Relaxed structures from a DFT study of BCl2 adsorbed on Ru(0001)

They can include metastable forms and reference structures, such as a clean host or a free molecule. Learned potentials proposed many of the starting structures, and made any amorphous part.

A slab (BCl2Ru64), relaxed in rev-vdW-DF2 with the first 32 atoms held:
67
Lattice="10.8425 0 0 -5.4212 9.3898 0 0 0 22.5" pbc="T T F"
Ru 0 1.565 6
Ru 2.711 1.565 6
Ru 5.421 1.565 6
Ru 8.132 1.565 6
Ru -1.355 3.912 6
Ru 1.355 3.912 6
Ru 4.066 3.912 6
Ru 6.777 3.912 6
Ru -2.711 6.26 6
Ru 0 6.26 6
Ru 2.711 6.26 6
Ru 5.421 6.26 6
Ru -4.066 8.607 6
Ru -1.355 8.607 6
Ru 1.355 8.607 6
Ru 4.066 8.607 6
Ru 1.355 0.783 8.138
Ru 4.066 0.783 8.138
Ru 6.777 0.783 8.138
Ru 9.487 0.783 8.138
Ru 0 3.13 8.138
Ru 2.711 3.13 8.138
Ru 5.421 3.13 8.138
Ru 8.132 3.13 8.138
Ru -1.355 5.477 8.138
Ru 1.355 5.477 8.138
Ru 4.066 5.477 8.138
Ru 6.777 5.477 8.138
Ru -2.711 7.825 8.138
Ru 0 7.825 8.138
Ru 2.711 7.825 8.138
Ru 5.421 7.825 8.138
Ru 0 1.558 10.275
Ru 2.717 1.565 10.278
Ru 5.425 1.557 10.271
Ru 8.143 1.559 10.252
Ru -1.349 3.903 10.274
Ru 1.365 3.907 10.275
Ru 4.069 3.906 10.273
Ru 6.78 3.914 10.275
Ru 5.431 6.249 10.275
Ru -2.702 6.257 10.273
Ru 0.011 6.255 10.263
Ru 2.713 6.254 10.27
Ru -4.066 8.606 10.275
Ru -1.347 8.607 10.262
Ru 1.364 8.604 10.265
Ru 4.075 8.606 10.253
Ru 4.094 0.786 12.327
Ru 6.797 0.778 12.331
Ru 5.417 3.119 12.328
Ru 8.103 3.139 12.326
Ru 2.754 3.154 12.331
Ru -1.363 5.498 12.318
Ru 1.377 5.495 12.328
Ru 4.061 5.472 12.329
Ru 6.789 5.479 12.33
Ru -2.696 7.801 12.317
Ru 0.002 7.824 12.329
Ru 2.719 7.838 12.333
Ru 5.416 7.785 12.326
Ru 9.425 0.74 12.397
Ru 1.413 0.751 12.392
Ru 0.003 3.192 12.392
B -0.153 1.473 13.884
Cl 1.111 0.45 14.846
Cl -0.435 3.075 14.843

A slab (BCl2Ru64), relaxed in rev-vdW-DF2 with the first 32 atoms held:
67
Lattice="10.8425 0 0 -5.4212 9.3898 0 0 0 22.5" pbc="T T F"
Ru 0 1.565 6
Ru 2.711 1.565 6
Ru 5.421 1.565 6
Ru 8.132 1.565 6
Ru -1.355 3.912 6
Ru 1.355 3.912 6
Ru 4.066 3.912 6
Ru 6.777 3.912 6
Ru -2.711 6.26 6
Ru 0 6.26 6
Ru 2.711 6.26 6
Ru 5.421 6.26 6
Ru -4.066 8.607 6
Ru -1.355 8.607 6
Ru 1.355 8.607 6
Ru 4.066 8.607 6
Ru 1.355 0.783 8.138
Ru 4.066 0.783 8.138
Ru 6.777 0.783 8.138
Ru 9.487 0.783 8.138
Ru 0 3.13 8.138
Ru 2.711 3.13 8.138
Ru 5.421 3.13 8.138
Ru 8.132 3.13 8.138
Ru -1.355 5.477 8.138
Ru 1.355 5.477 8.138
Ru 4.066 5.477 8.138
Ru 6.777 5.477 8.138
Ru -2.711 7.825 8.138
Ru 0 7.825 8.138
Ru 2.711 7.825 8.138
Ru 5.421 7.825 8.138
Ru 8.131 1.547 10.284
Ru 0.012 1.563 10.275
Ru 2.709 1.557 10.276
Ru 5.428 1.556 10.25
Ru -1.35 3.904 10.267
Ru 1.359 3.901 10.273
Ru 4.074 3.912 10.265
Ru 6.784 3.913 10.269
Ru -2.704 6.258 10.271
Ru 0.014 6.257 10.266
Ru 2.709 6.252 10.263
Ru 5.428 6.26 10.26
Ru -4.058 8.603 10.262
Ru -1.347 8.61 10.271
Ru 1.365 8.607 10.29
Ru 4.075 8.614 10.252
Ru 1.343 0.767 12.328
Ru 9.514 0.789 12.332
Ru -0.004 3.126 12.331
Ru 8.165 3.137 12.324
Ru 2.684 3.151 12.318
Ru 5.425 3.151 12.335
Ru -1.353 5.478 12.327
Ru 1.361 5.456 12.331
Ru 4.062 5.491 12.322
Ru 6.781 5.49 12.322
Ru -2.701 7.821 12.328
Ru 5.414 7.823 12.33
Ru 4.047 0.783 12.359
Ru -0.062 7.763 12.383
Ru 2.795 7.782 12.369
Ru 6.774 0.805 12.47
B 1.423 8.444 13.776
Cl 5.329 1.733 14.266
Cl 1.366 8.304 15.522

A slab (BCl2Ru64), relaxed in rev-vdW-DF2 with the first 32 atoms held:
67
Lattice="10.8425 0 0 -5.4212 9.3898 0 0 0 22.5" pbc="T T F"
Ru 0 1.565 6
Ru 2.711 1.565 6
Ru 5.421 1.565 6
Ru 8.132 1.565 6
Ru -1.355 3.912 6
Ru 1.355 3.912 6
Ru 4.066 3.912 6
Ru 6.777 3.912 6
Ru -2.711 6.26 6
Ru 0 6.26 6
Ru 2.711 6.26 6
Ru 5.421 6.26 6
Ru -4.066 8.607 6
Ru -1.355 8.607 6
Ru 1.355 8.607 6
Ru 4.066 8.607 6
Ru 1.355 0.783 8.138
Ru 4.066 0.783 8.138
Ru 6.777 0.783 8.138
Ru 9.487 0.783 8.138
Ru 0 3.13 8.138
Ru 2.711 3.13 8.138
Ru 5.421 3.13 8.138
Ru 8.132 3.13 8.138
Ru -1.355 5.477 8.138
Ru 1.355 5.477 8.138
Ru 4.066 5.477 8.138
Ru 6.777 5.477 8.138
Ru -2.711 7.825 8.138
Ru 0 7.825 8.138
Ru 2.711 7.825 8.138
Ru 5.421 7.825 8.138
Ru 5.439 6.264 10.221
Ru 0.008 1.565 10.268
Ru 2.71 1.554 10.262
Ru 5.427 1.563 10.265
Ru 8.134 1.558 10.266
Ru -1.345 3.907 10.269
Ru 1.36 3.908 10.292
Ru 4.071 3.915 10.273
Ru 6.776 3.91 10.276
Ru -2.699 6.251 10.274
Ru -0.005 6.252 10.261
Ru 2.725 6.25 10.275
Ru -4.061 8.608 10.271
Ru -1.344 8.607 10.28
Ru 1.365 8.601 10.266
Ru 4.072 8.596 10.276
Ru 1.336 0.752 12.329
Ru 4.071 0.755 12.317
Ru 6.772 0.777 12.329
Ru 9.486 0.788 12.33
Ru -0.038 3.099 12.331
Ru 5.461 3.129 12.332
Ru 8.137 3.123 12.33
Ru -1.385 5.47 12.329
Ru 6.762 5.471 12.324
Ru -2.705 7.822 12.33
Ru -0.017 7.837 12.317
Ru 5.413 7.812 12.327
Ru 2.733 7.854 12.332
Ru 2.717 3.087 12.389
Ru 1.327 5.5 12.389
Ru 4.075 5.475 12.386
B 2.92 4.807 13.972
Cl 3.152 3.178 14.865
Cl 1.617 5.804 14.872
